Tetragonal LaV2Si2C from first principles

LaV2Si2C was built from LaMo2Si2C (P4/mmm; itself a constructed crystal) by replacing Mo by V.

How was it computed?
Our DFT code relaxed the cell in r2SCAN, with our DFT code's soft PAW datasets, plane waves to 500 eV, Gaussian smearing of 0.1 eV. A copy was also relaxed with the hybrid HSE06 (our DFT code).

Computing times, on virtual CPUs of a shared AMD EPYC server
Method | k-points | One run
r2SCAN (our DFT code) | 8×8×6 | 30 s on 1 CPU
r2SCAN+SOC (our DFT code) | 8×8×6 | 2.8 min on 2 CPUs
OFR2 (VASP) | 8×8×6 | not given
HSE06 (our DFT code) | 7×7×5 | 38 s on 2 CPUs
PBEsol+DMFT (w2dynamics) | 12×12×8 | not given
One run is the wall time to compute the 6-atom cell from scratch, at fixed geometry with those k-points, plus any analysis of its bands, orbitals and charges, which differs between methods. DMFT's k-points and times are for primitive cells, which can have fewer atoms, and one run covers its bands and all the iterations of its loop.

The formation energy's elemental references include diamond-cubic C. The plasma energy is the unscreened one, from the bands' slopes on the Fermi surface, which was sampled on a fine grid of its own, and not on the k-mesh. It is not the plasmon's energy, which is shifted by transitions between bands. Among metals that have been measured, Drude fits to optical data mostly come within 10% of such values for simple and noble metals. They are up to about 40% lower for transition metals and their compounds, and lower still for strongly correlated ones. The mean over directions is a root mean square. The resistivity is only the part that phonons cause in a perfect, ordered crystal, by the Boltzmann equation with harmonic phonons and no thermal expansion. In tests, half of 74 compounds measured 1.1 to 2 times r2SCAN's value, or 1.2 to 2.1 times PBEsol's, in part from their defects. A quarter measured more, carbides often several times as much, and a few about a third less than was computed. The mean over directions is the inverse of the mean conductivity, and is near a polycrystal's value. HSE06 tends to make a metal's bands too wide and its moments too large, so a GGA is often nearer to measurement.

Where are the atoms?
The crystal is tetragonal (P4/mmm). Its primitive cell in extended XYZ format, in Å:
6
Lattice="4.0744 0 0 0 4.0744 0 0 0 5.5837" pbc="T T T"
C 0 0 2.792
Si 2.037 2.037 1.268
Si 2.037 2.037 4.316
V 0 2.037 2.792
V 2.037 0 2.792
La 0 0 0

What does the calculation predict?
Formation energy (eV/atom): r2SCAN gives −0.672, HSE06 gives −0.700
Volume per atom (Å³): r2SCAN gives 15.45, HSE06 gives 15.18
Resistivity from phonons at 300 K (mean over directions), in μΩ cm: r2SCAN gives 41.7
Drude plasma energy (mean over directions), in eV: r2SCAN gives 2.78

It has no band gap in r2SCAN, and the states at the Fermi level are mainly V d. It has none in HSE06 either. Dynamical mean-field theory (PBEsol+DMFT in w2dynamics; U = 4.9 eV and J = 0.64 eV on V d; no 4f states) describes the paramagnet at 600 K. Such results depend on U and J. The paramagnet is a Fermi liquid. It has a mass enhancement of 1.4 and no large unscreened d moment.

What is known of its stability?
At 0 K, r2SCAN finds no imaginary vibration in a supercell of 108 atoms.